Relaxed structures: I4/mmm ZrAl3(001) on P-4m2 InGaSb2(001) [zincblende (100)]

5 cells of ZrAl3(001) on 4 of InGaSb2(001), with [120] along [010]; the film is strained by −0.5% and −0.5% in the plane and +0.4% along its normal. The learned potential PET-MAD placed the film on the substrate, for up to three pairs of terminations. DFT then relaxed up to 6 Å on each side of the interface, with the rest of the substrate held and the rest of the film rigid, and the same atoms of each slab alone.

The interface (60 Al, 16 Ga, 16 In, 32 Sb and 20 Zr atoms), relaxed in r2SCAN+rVV10:
144
Lattice="0 8.8893 0 -8.8893 0 0 0 0 53.76" pbc="T T F"
Sb -2.221 0.282 6.936
Ga -6.665 2.224 6.924
Sb -2.216 4.168 6.932
Sb -6.666 4.727 6.936
Ga -2.22 6.669 6.924
Sb -6.661 8.612 6.932
In -8.887 0.003 8.718
In -4.445 0.004 8.721
In -4.442 4.448 8.718
In 0 4.449 8.721
Sb -8.884 2.225 10.452
Sb -4.45 2.226 10.453
Sb -4.439 6.67 10.452
Sb -0.005 6.671 10.453
Ga -6.667 2.222 11.92
Ga -2.222 2.222 11.92
Ga -6.667 6.667 11.92
Ga -2.222 6.667 11.92
Sb -6.667 0 13.407
Sb -2.222 0 13.407
Sb -6.667 4.445 13.407
Sb -2.222 4.445 13.407
In -4.445 0 15.114
In 0 0 15.114
In -4.445 4.445 15.114
In 0 4.445 15.114
Sb -4.445 2.222 16.822
Sb 0 2.222 16.822
Sb -4.445 6.667 16.822
Sb 0 6.667 16.822
Ga -6.667 2.222 18.309
Ga -2.222 2.222 18.309
Ga -6.667 6.667 18.309
Ga -2.222 6.667 18.309
Sb -6.667 0 19.795
Sb -2.222 0 19.795
Sb -6.667 4.445 19.795
Sb -2.222 4.445 19.795
In -4.445 0 21.503
In 0 0 21.503
In -4.445 4.445 21.503
In 0 4.445 21.503
Sb -4.445 2.222 23.21
Sb 0 2.222 23.21
Sb -4.445 6.667 23.21
Sb 0 6.667 23.21
Ga -6.667 2.222 24.697
Ga -2.222 2.222 24.697
Ga -6.667 6.667 24.697
Ga -2.222 6.667 24.697
Sb -2.25 8.865 26.051
Sb -6.518 4.435 26.205
Sb -2.226 4.458 26.204
Sb -6.585 0.001 26.255
In -8.819 4.63 27.835
In -0.07 8.859 27.773
In -4.292 0.057 27.975
In -4.323 4.063 28.11
Sb -0.497 2.263 29.309
Sb -4.913 6.596 29.509
Sb -1.131 6.853 29.644
Ga -3.214 1.666 29.816
Sb -6.175 2.383 29.821
Ga -7.488 5.786 30.063
Zr -5.02 0.543 31.922
Al -4.103 3.248 31.922
Zr -3.191 5.898 31.931
Al -2.317 8.571 31.948
Al -7.709 1.406 32.044
Zr -1.474 2.331 32.016
Al -0.535 4.933 32.019
Zr -6.772 4.094 32.143
Al -5.9 6.753 32.115
Zr -8.538 7.626 32.123
Al -3.235 1.433 34.048
Al -4.077 7.672 34.028
Al -0.58 0.522 34.083
Al -5.87 2.3 34.075
Al -8.573 3.184 34.094
Al -2.339 4.097 34.064
Al -4.963 4.98 34.08
Al -7.684 5.858 34.128
Al -1.453 6.754 34.064
Al -6.77 8.558 34.085
Zr -4.992 0.533 36.101
Zr -1.446 2.302 36.121
Zr -6.767 4.087 36.108
Zr -3.22 5.873 36.105
Zr -8.56 7.641 36.121
Al -4.1 3.204 36.23
Al -0.562 4.968 36.249
Al -5.884 6.757 36.232
Al -2.33 8.533 36.24
Al -7.667 1.417 36.255
Al -0.553 0.533 38.379
Al -3.221 1.418 38.376
Al -5.886 2.311 38.379
Al -8.554 3.196 38.376
Al -2.331 4.089 38.379
Al -4.999 4.974 38.376
Al -7.664 5.867 38.379
Al -1.443 6.752 38.376
Al -4.109 7.645 38.379
Al -6.776 8.53 38.376
Al -4.998 0.533 40.53
Al -1.442 2.311 40.53
Al -6.776 4.088 40.53
Al -3.22 5.866 40.53
Al -8.554 7.644 40.53
Zr -7.664 1.422 40.637
Zr -4.108 3.2 40.637
Zr -0.553 4.978 40.637
Zr -5.886 6.755 40.637
Zr -2.331 8.533 40.637
Al -0.556 0.531 42.664
Al -3.228 1.419 42.663
Al -5.889 2.308 42.664
Al -8.561 3.197 42.663
Al -2.333 4.086 42.664
Al -5.005 4.975 42.663
Al -7.667 5.864 42.664
Al -1.45 6.753 42.663
Al -4.111 7.642 42.664
Al -6.783 8.531 42.663
Zr -7.668 1.42 44.706
Zr -4.113 3.198 44.706
Zr -0.557 4.976 44.706
Zr -5.891 6.754 44.706
Zr -2.335 8.532 44.706
Al -5.004 0.531 44.797
Al -1.448 2.309 44.797
Al -6.782 4.087 44.797
Al -3.226 5.864 44.797
Al -8.56 7.642 44.797
Al -0.557 0.531 46.912
Al -3.226 1.421 46.912
Al -5.891 2.309 46.912
Al -8.559 3.199 46.912
Al -2.335 4.087 46.912
Al -5.003 4.977 46.912
Al -7.668 5.864 46.912
Al -1.448 6.755 46.912
Al -4.113 7.642 46.912
Al -6.781 8.533 46.912

The strained slab of I4/mmm ZrAl3(001) alone (60 Al and 20 Zr atoms), relaxed in r2SCAN+rVV10:
80
Lattice="0 8.8893 0 -8.8893 0 0 0 0 28" pbc="T T F"
Al -7.669 1.381 6.428
Al -4.114 3.159 6.428
Al -0.558 4.937 6.428
Al -5.892 6.715 6.428
Al -2.336 8.493 6.428
Zr -5.003 0.492 6.652
Zr -1.447 2.27 6.652
Zr -6.78 4.048 6.652
Zr -3.225 5.826 6.652
Zr -8.558 7.604 6.652
Al -0.558 0.493 8.616
Al -3.225 1.381 8.616
Al -5.891 2.27 8.616
Al -8.558 3.159 8.616
Al -2.336 4.048 8.616
Al -5.003 4.937 8.616
Al -7.669 5.826 8.616
Al -1.447 6.715 8.616
Al -4.114 7.604 8.616
Al -6.78 8.493 8.616
Zr -5.002 0.492 10.661
Zr -1.447 2.27 10.661
Zr -6.78 4.048 10.661
Zr -3.225 5.826 10.661
Zr -8.558 7.604 10.661
Al -7.669 1.381 10.782
Al -4.113 3.159 10.782
Al -0.558 4.937 10.782
Al -5.891 6.715 10.782
Al -2.336 8.493 10.782
Al -0.558 0.494 12.938
Al -3.226 1.379 12.935
Al -5.891 2.272 12.938
Al -8.559 3.157 12.935
Al -2.336 4.05 12.938
Al -5.003 4.935 12.935
Al -7.669 5.828 12.938
Al -1.448 6.713 12.935
Al -4.113 7.606 12.938
Al -6.781 8.491 12.935
Al -5.003 0.494 15.089
Al -1.447 2.272 15.089
Al -6.781 4.049 15.089
Al -3.225 5.827 15.089
Al -8.559 7.605 15.089
Zr -7.669 1.383 15.196
Zr -4.113 3.161 15.196
Zr -0.558 4.938 15.196
Zr -5.891 6.716 15.196
Zr -2.336 8.494 15.196
Al -0.56 0.491 17.223
Al -3.232 1.38 17.222
Al -5.894 2.269 17.223
Al -8.566 3.158 17.222
Al -2.338 4.047 17.223
Al -5.01 4.936 17.222
Al -7.672 5.825 17.223
Al -1.455 6.714 17.222
Al -4.116 7.603 17.223
Al -6.788 8.492 17.222
Zr -7.673 1.381 19.265
Zr -4.117 3.159 19.265
Zr -0.562 4.937 19.265
Zr -5.895 6.715 19.265
Zr -2.34 8.493 19.265
Al -5.009 0.492 19.356
Al -1.453 2.27 19.356
Al -6.787 4.048 19.356
Al -3.231 5.825 19.356
Al -8.565 7.603 19.356
Al -0.562 0.492 21.471
Al -3.231 1.382 21.471
Al -5.896 2.27 21.471
Al -8.564 3.16 21.471
Al -2.34 4.047 21.471
Al -5.008 4.938 21.471
Al -7.673 5.825 21.471
Al -1.453 6.716 21.471
Al -4.118 7.603 21.471
Al -6.786 8.494 21.471

The interface (60 Al, 16 Ga, 16 In, 32 Sb and 20 Zr atoms), relaxed in r2SCAN+rVV10:
144
Lattice="0 8.8893 0 -8.8893 0 0 0 0 53.76" pbc="T T F"
In -0.002 0.01 6.94
In -4.447 4.455 6.94
Sb -4.446 1.781 7.09
Sb -0.004 2.684 7.091
Sb -0.002 6.226 7.09
Sb -4.448 7.129 7.091
Ga -6.671 2.226 8.635
Ga -2.228 2.229 8.636
Ga -6.673 6.673 8.636
Ga -2.226 6.671 8.635
Sb -6.689 0.006 10.164
Sb -2.2 0.004 10.163
Sb -6.644 4.449 10.163
Sb -2.244 4.451 10.164
In -4.445 0 11.861
In 0 0 11.861
In -4.445 4.445 11.861
In 0 4.445 11.861
Sb -4.445 2.222 13.569
Sb 0 2.222 13.569
Sb -4.445 6.667 13.569
Sb 0 6.667 13.569
Ga -6.667 2.222 15.055
Ga -2.222 2.222 15.055
Ga -6.667 6.667 15.055
Ga -2.222 6.667 15.055
Sb -6.667 0 16.542
Sb -2.222 0 16.542
Sb -6.667 4.445 16.542
Sb -2.222 4.445 16.542
In -4.445 0 18.249
In 0 0 18.249
In -4.445 4.445 18.249
In 0 4.445 18.249
Sb -4.445 2.222 19.957
Sb 0 2.222 19.957
Sb -4.445 6.667 19.957
Sb 0 6.667 19.957
Ga -6.667 2.222 21.444
Ga -2.222 2.222 21.444
Ga -6.667 6.667 21.444
Ga -2.222 6.667 21.444
Sb -6.667 0 22.93
Sb -2.222 0 22.93
Sb -6.667 4.445 22.93
Sb -2.222 4.445 22.93
In -4.445 0 24.638
In 0 0 24.638
In -4.445 4.445 24.638
In 0 4.445 24.638
Sb -4.554 2.224 26.284
Sb -4.299 6.686 26.265
Sb -0.05 2.188 26.446
Sb -8.663 6.674 26.376
Ga -2.381 2.187 27.833
Ga -2.097 6.645 27.764
Ga -6.687 2.22 27.959
Ga -6.353 6.917 27.964
Sb -3.143 4.417 29.125
Sb -6.539 4.553 29.423
In -5.703 0.295 29.501
Sb -2.652 8.825 29.489
In -0.485 4.935 29.721
Sb -8.572 8.037 29.848
Al -3.378 1.765 31.94
Zr -6.041 2.599 31.91
Zr -0.749 0.788 31.983
Zr -2.458 4.371 32.038
Al -5.097 5.29 31.952
Zr -7.824 6.118 31.99
Al -1.613 6.996 32.013
Zr -4.242 7.967 31.952
Al -8.724 3.411 32.073
Al -6.93 8.808 32.082
Al -5.13 0.833 34.017
Al -7.804 1.696 34.024
Al -4.264 3.48 34.019
Al -6.903 4.36 34.013
Al -3.38 6.148 34.046
Al -6.026 7.029 34.017
Al -8.716 7.909 34.044
Al -2.495 8.816 34.03
Al -1.599 2.579 34.051
Al -0.701 5.247 34.061
Zr -0.7 0.804 36.066
Zr -6.029 2.591 36.063
Zr -2.486 4.363 36.087
Zr -7.808 6.142 36.064
Zr -4.262 7.93 36.067
Al -3.366 1.703 36.207
Al -8.704 3.473 36.206
Al -5.141 5.258 36.203
Al -1.596 7.027 36.208
Al -6.92 8.811 36.18
Al -5.146 0.812 38.337
Al -7.814 1.697 38.334
Al -1.59 2.59 38.337
Al -4.258 3.474 38.334
Al -6.924 4.367 38.337
Al -0.703 5.252 38.334
Al -3.368 6.145 38.337
Al -6.036 7.03 38.334
Al -8.702 7.923 38.337
Al -2.48 8.808 38.334
Al -0.702 0.811 40.488
Al -6.035 2.589 40.488
Al -2.48 4.367 40.488
Al -7.813 6.145 40.488
Al -4.258 7.923 40.488
Zr -3.368 1.7 40.595
Zr -8.702 3.478 40.595
Zr -5.146 5.256 40.595
Zr -1.59 7.034 40.595
Zr -6.924 8.812 40.595
Al -5.149 0.809 42.622
Al -7.821 1.698 42.621
Al -1.593 2.587 42.622
Al -4.265 3.475 42.621
Al -6.927 4.365 42.622
Al -0.71 5.253 42.621
Al -3.371 6.143 42.622
Al -6.043 7.031 42.621
Al -8.705 7.92 42.622
Al -2.487 8.809 42.621
Zr -3.372 1.699 44.664
Zr -8.706 3.477 44.664
Zr -5.15 5.254 44.664
Zr -1.595 7.032 44.664
Zr -6.928 8.81 44.664
Al -0.708 0.809 44.755
Al -6.042 2.587 44.755
Al -2.486 4.365 44.755
Al -7.82 6.143 44.755
Al -4.264 7.921 44.755
Al -5.15 0.809 46.87
Al -7.819 1.7 46.87
Al -1.595 2.587 46.87
Al -4.263 3.478 46.87
Al -6.928 4.365 46.87
Al -0.707 5.256 46.87
Al -3.373 6.143 46.87
Al -6.041 7.034 46.87
Al -8.706 7.92 46.87
Al -2.485 8.811 46.87

The interface (60 Al, 16 Ga, 16 In, 32 Sb and 20 Zr atoms), relaxed in r2SCAN+rVV10:
144
Lattice="0 8.8893 0 -8.8893 0 0 0 0 53.76" pbc="T T F"
Sb -2.221 0.282 6.896
Ga -6.665 2.224 6.884
Sb -2.216 4.168 6.891
Sb -6.666 4.727 6.896
Ga -2.22 6.669 6.884
Sb -6.661 8.612 6.891
In -8.887 0.003 8.677
In -4.445 0.004 8.681
In -4.442 4.448 8.677
In 0 4.449 8.681
Sb -8.884 2.225 10.412
Sb -4.45 2.226 10.412
Sb -4.439 6.67 10.412
Sb -0.005 6.671 10.412
Ga -6.667 2.222 11.88
Ga -2.222 2.222 11.88
Ga -6.667 6.667 11.88
Ga -2.222 6.667 11.88
Sb -6.667 0 13.367
Sb -2.222 0 13.367
Sb -6.667 4.445 13.367
Sb -2.222 4.445 13.367
In -4.445 0 15.074
In 0 0 15.074
In -4.445 4.445 15.074
In 0 4.445 15.074
Sb -4.445 2.222 16.782
Sb 0 2.222 16.782
Sb -4.445 6.667 16.782
Sb 0 6.667 16.782
Ga -6.667 2.222 18.268
Ga -2.222 2.222 18.268
Ga -6.667 6.667 18.268
Ga -2.222 6.667 18.268
Sb -6.667 0 19.755
Sb -2.222 0 19.755
Sb -6.667 4.445 19.755
Sb -2.222 4.445 19.755
In -4.445 0 21.462
In 0 0 21.462
In -4.445 4.445 21.462
In 0 4.445 21.462
Sb -4.445 2.222 23.17
Sb 0 2.222 23.17
Sb -4.445 6.667 23.17
Sb 0 6.667 23.17
Ga -6.667 2.222 24.656
Ga -2.222 2.222 24.656
Ga -6.667 6.667 24.656
Ga -2.222 6.667 24.656
Sb -6.66 4.44 26.122
Sb -2.201 8.88 26.051
Sb -6.572 0.015 26.18
Sb -2.187 4.444 26.222
In -8.874 0.038 27.759
In -4.321 0.152 27.886
In -4.482 4.413 27.928
In -8.797 4.55 27.975
Sb -0.46 2.221 29.538
Sb -4.723 6.721 29.61
Sb -0.961 6.998 29.593
Ga -3.127 1.284 29.973
Sb -5.768 2.541 29.991
Ga -7.37 5.809 30.032
Al -7.947 1.683 31.932
Al -5.152 0.751 32.042
Al -1.722 2.598 32.049
Al -6.977 4.309 32.039
Al -0.839 5.177 32.027
Al -3.453 6.046 31.995
Al -8.789 7.839 31.961
Al -2.581 8.751 32.007
Al -4.237 3.462 32.079
Al -6.102 6.977 32.07
Al -0.808 0.782 34.008
Al -6.1 2.546 34.088
Zr -8.774 3.431 34.143
Al -7.909 6.101 34.093
Zr -1.689 6.998 34.139
Al -4.341 7.895 34.079
Zr -7.032 8.784 34.073
Zr -3.458 1.684 34.233
Al -2.551 4.337 34.186
Zr -5.227 5.221 34.179
Al -5.24 0.771 36.222
Al -7.895 1.66 36.205
Al -1.66 2.56 36.236
Al -4.337 3.45 36.242
Al -7.007 4.34 36.225
Al -0.776 5.221 36.225
Al -3.443 6.114 36.231
Al -6.125 7.001 36.214
Al -8.776 7.885 36.205
Al -2.556 8.773 36.227
Zr -3.444 1.665 38.255
Zr -8.777 3.443 38.255
Zr -5.222 5.221 38.255
Zr -1.666 6.999 38.255
Zr -7 8.777 38.255
Al -0.778 0.776 38.361
Al -6.111 2.554 38.361
Al -2.555 4.332 38.361
Al -7.889 6.109 38.361
Al -4.333 7.887 38.361
Al -5.222 0.775 40.513
Al -7.888 1.668 40.515
Al -1.667 2.553 40.513
Al -4.332 3.446 40.515
Al -7 4.331 40.513
Al -0.777 5.224 40.515
Al -3.445 6.109 40.513
Al -6.11 7.002 40.515
Al -8.778 7.887 40.513
Al -2.554 8.78 40.515
Al -3.441 1.667 42.611
Al -8.775 3.445 42.611
Al -5.219 5.223 42.611
Al -1.663 7.001 42.611
Al -6.997 8.778 42.611
Zr -0.773 0.778 42.778
Zr -6.107 2.556 42.778
Zr -2.551 4.334 42.778
Zr -7.885 6.112 42.778
Zr -4.329 7.889 42.778
Al -5.219 0.782 44.799
Al -7.887 1.669 44.798
Al -1.664 2.56 44.799
Al -4.331 3.447 44.798
Al -6.997 4.337 44.799
Al -0.776 5.225 44.798
Al -3.441 6.115 44.799
Al -6.109 7.003 44.798
Al -8.775 7.893 44.799
Al -2.554 8.781 44.798
Zr -0.778 0.779 46.758
Zr -6.112 2.557 46.758
Zr -2.556 4.335 46.758
Zr -7.89 6.113 46.758
Zr -4.334 7.891 46.758
Al -3.446 1.672 46.922
Al -8.78 3.45 46.922
Al -5.224 5.227 46.922
Al -1.668 7.005 46.922
Al -7.002 8.783 46.922

The strained slab of I4/mmm ZrAl3(001) alone (60 Al and 20 Zr atoms), relaxed in r2SCAN+rVV10:
80
Lattice="0 8.8893 0 -8.8893 0 0 0 0 28" pbc="T T F"
Al -5.215 0.762 6.545
Al -7.881 1.651 6.545
Al -1.659 2.54 6.545
Al -4.326 3.429 6.545
Al -6.992 4.318 6.545
Al -0.77 5.207 6.545
Al -3.437 6.096 6.545
Al -6.104 6.985 6.545
Al -8.77 7.874 6.545
Al -2.548 8.763 6.545
Al -0.769 0.763 8.64
Al -6.103 2.541 8.64
Al -2.547 4.318 8.64
Al -7.881 6.096 8.64
Al -4.325 7.874 8.64
Zr -3.436 1.652 8.711
Zr -8.77 3.429 8.711
Zr -5.214 5.207 8.711
Zr -1.658 6.985 8.711
Zr -6.992 8.763 8.711
Al -5.213 0.763 10.775
Al -7.881 1.651 10.775
Al -1.657 2.541 10.775
Al -4.325 3.429 10.775
Al -6.991 4.318 10.775
Al -0.769 5.207 10.775
Al -3.435 6.096 10.775
Al -6.103 6.985 10.775
Al -8.769 7.874 10.775
Al -2.547 8.763 10.775
Zr -3.434 1.652 12.805
Zr -8.767 3.43 12.805
Zr -5.212 5.208 12.805
Zr -1.656 6.986 12.805
Zr -6.99 8.764 12.805
Al -0.768 0.763 12.911
Al -6.101 2.541 12.911
Al -2.545 4.319 12.911
Al -7.879 6.096 12.911
Al -4.323 7.874 12.911
Al -5.212 0.762 15.063
Al -7.878 1.655 15.065
Al -1.657 2.54 15.063
Al -4.322 3.433 15.065
Al -6.99 4.318 15.063
Al -0.767 5.211 15.065
Al -3.434 6.096 15.063
Al -6.1 6.989 15.065
Al -8.768 7.874 15.063
Al -2.544 8.767 15.065
Al -3.431 1.654 17.161
Al -8.765 3.432 17.161
Al -5.209 5.21 17.161
Al -1.653 6.988 17.161
Al -6.987 8.765 17.161
Zr -0.763 0.765 17.328
Zr -6.097 2.543 17.328
Zr -2.541 4.321 17.328
Zr -7.875 6.099 17.328
Zr -4.319 7.877 17.328
Al -5.209 0.769 19.349
Al -7.877 1.657 19.348
Al -1.654 2.547 19.349
Al -4.321 3.434 19.348
Al -6.987 4.324 19.349
Al -0.766 5.212 19.348
Al -3.431 6.102 19.349
Al -6.099 6.99 19.348
Al -8.765 7.88 19.349
Al -2.543 8.768 19.348
Zr -0.768 0.766 21.308
Zr -6.102 2.544 21.308
Zr -2.546 4.322 21.308
Zr -7.88 6.1 21.308
Zr -4.324 7.878 21.308
Al -3.436 1.659 21.472
Al -8.77 3.437 21.472
Al -5.214 5.215 21.472
Al -1.658 6.992 21.472
Al -6.992 8.77 21.472
